Relaxed structures: Fm-3m NaCl(110) on Pnma Rb2ZnCl4(001)

3 cells of NaCl(110) on 1 of Rb2ZnCl4(001), with [1-1-2] along [010]; the film is strained by +4.5% and −4.2% in the plane and +0.6% along its normal. The learned potential PET-MAD placed the film on the substrate, for up to three pairs of terminations. DFT then relaxed up to 6 Å on each side of the interface, with the rest of the substrate held and the rest of the film rigid, and the same atoms of each slab alone.

The interface (54 Cl, 30 Na, 12 Rb and 6 Zn atoms), relaxed in r2SCAN+rVV10:
102
Lattice="7.1018 0 0 0 9.216 0 0 0 50.4" pbc="T T F"
Rb 5.348 4.99 6.775
Cl 7.058 7.68 6.942
Cl 3.606 7.662 6.964
Cl 5.316 1.891 7.594
Cl 1.755 4.457 7.676
Zn 1.772 6.722 7.842
Rb 1.779 1.099 7.956
Zn 5.323 2.568 9.75
Rb 5.333 8.078 9.932
Cl 5.314 4.805 10.028
Cl 1.761 7.486 10.006
Cl 0.016 1.645 10.764
Cl 3.531 1.634 10.764
Rb 1.778 4.444 11.061
Rb 1.776 9.06 12.928
Cl 0.038 6.257 13.19
Cl 3.513 6.257 13.19
Cl 1.776 2.929 14.012
Cl 5.326 0.176 14.052
Rb 5.326 3.449 14.115
Zn 5.326 7.151 14.18
Zn 1.776 2.065 16.114
Rb 1.776 5.767 16.179
Cl 1.776 9.04 16.243
Cl 5.326 6.287 16.282
Cl 3.589 2.959 17.104
Cl 7.064 2.959 17.104
Rb 5.326 0.156 17.366
Rb 5.333 4.927 19.333
Rb 1.778 1.328 19.584
Cl 3.556 7.717 19.671
Cl 7.046 7.732 19.669
Cl 1.78 4.6 20.028
Cl 4.969 1.897 20.257
Zn 1.738 6.782 20.674
Zn 5.822 2.398 22.305
Cl 0.583 1.194 22.456
Rb 5.335 7.975 22.639
Cl 5.929 4.635 22.689
Cl 1.844 7.107 22.896
Rb 2.094 3.892 23.293
Cl 4.314 1.712 23.853
Na 5.516 3.569 25.825
Cl 5.646 8.165 25.82
Cl 0.862 2.19 25.85
Cl 3.235 5.214 25.879
Na 0.895 6.737 25.894
Na 3.193 0.574 25.988
Na 6.769 0.589 27.732
Cl 4.402 2.103 27.833
Na 2.037 3.658 27.802
Cl 6.767 5.16 27.754
Na 4.438 6.708 27.789
Cl 2.034 8.247 27.811
Na 3.215 0.573 29.814
Cl 0.849 2.104 29.784
Na 5.594 3.647 29.79
Cl 3.219 5.188 29.79
Na 0.837 6.706 29.788
Cl 5.59 8.256 29.773
Na 6.766 0.573 31.766
Cl 4.399 2.109 31.766
Na 2.032 3.645 31.766
Cl 6.766 5.181 31.766
Na 4.399 6.717 31.766
Cl 2.032 8.253 31.766
Na 3.216 0.573 33.74
Cl 0.848 2.109 33.74
Na 5.583 3.645 33.74
Cl 3.216 5.181 33.74
Na 0.848 6.717 33.74
Cl 5.583 8.253 33.74
Na 6.766 0.573 35.713
Cl 4.399 2.109 35.713
Na 2.032 3.645 35.713
Cl 6.766 5.181 35.713
Na 4.399 6.717 35.713
Cl 2.032 8.253 35.713
Na 3.216 0.573 37.687
Cl 0.848 2.109 37.687
Na 5.583 3.645 37.687
Cl 3.216 5.181 37.687
Na 0.848 6.717 37.687
Cl 5.583 8.253 37.687
Na 6.767 0.572 39.634
Na 2.033 3.644 39.634
Na 4.4 6.716 39.634
Cl 4.403 2.108 39.682
Cl 6.77 5.18 39.682
Cl 2.035 8.252 39.682
Cl 0.855 2.107 41.618
Cl 3.222 5.178 41.618
Cl 5.59 8.251 41.618
Na 3.227 0.573 41.709
Na 5.594 3.645 41.709
Na 0.86 6.717 41.709
Na 6.772 0.568 43.444
Na 2.037 3.64 43.444
Na 4.405 6.712 43.444
Cl 4.412 2.108 43.637
Cl 6.779 5.18 43.637
Cl 2.044 8.252 43.637

The strained slab of Fm-3m NaCl(110) alone (30 Cl and 30 Na atoms), relaxed in r2SCAN+rVV10:
60
Lattice="7.1018 0 0 0 9.216 0 0 0 32" pbc="T T F"
Cl 0.842 2.115 7.09
Cl 3.207 5.186 7.088
Cl 5.572 8.256 7.087
Na 3.2 0.573 7.279
Na 5.569 3.65 7.277
Na 0.838 6.724 7.276
Na 6.756 0.581 9.009
Na 2.019 3.653 9.014
Na 4.386 6.722 9.011
Cl 4.387 2.115 9.107
Cl 6.755 5.187 9.107
Cl 2.012 8.258 9.111
Cl 3.2 5.185 11.048
Na 3.205 0.575 11.095
Cl 0.833 2.113 11.051
Na 5.572 3.649 11.093
Na 0.838 6.717 11.098
Cl 5.559 8.259 11.051
Na 6.749 0.577 13.042
Cl 4.382 2.113 13.042
Na 2.015 3.649 13.042
Cl 6.749 5.185 13.042
Na 4.382 6.721 13.042
Cl 2.015 8.257 13.042
Na 3.198 0.577 15.016
Cl 0.831 2.113 15.016
Na 5.566 3.649 15.016
Cl 3.198 5.185 15.016
Na 0.831 6.721 15.016
Cl 5.566 8.257 15.016
Na 6.749 0.577 16.99
Cl 4.382 2.113 16.99
Na 2.015 3.649 16.99
Cl 6.749 5.185 16.99
Na 4.382 6.721 16.99
Cl 2.015 8.257 16.99
Na 3.198 0.577 18.963
Cl 0.831 2.113 18.963
Na 5.566 3.649 18.963
Cl 3.198 5.185 18.963
Na 0.831 6.721 18.963
Cl 5.566 8.257 18.963
Na 6.75 0.577 20.91
Na 2.015 3.648 20.91
Na 4.383 6.721 20.91
Cl 4.385 2.112 20.959
Cl 6.753 5.184 20.959
Cl 2.018 8.256 20.959
Cl 0.838 2.111 22.895
Cl 3.205 5.183 22.895
Cl 5.572 8.255 22.895
Na 3.21 0.578 22.985
Na 5.577 3.65 22.985
Na 0.842 6.722 22.985
Na 6.755 0.572 24.72
Na 2.02 3.644 24.72
Na 4.387 6.716 24.72
Cl 4.394 2.112 24.913
Cl 6.762 5.184 24.913
Cl 2.027 8.256 24.913
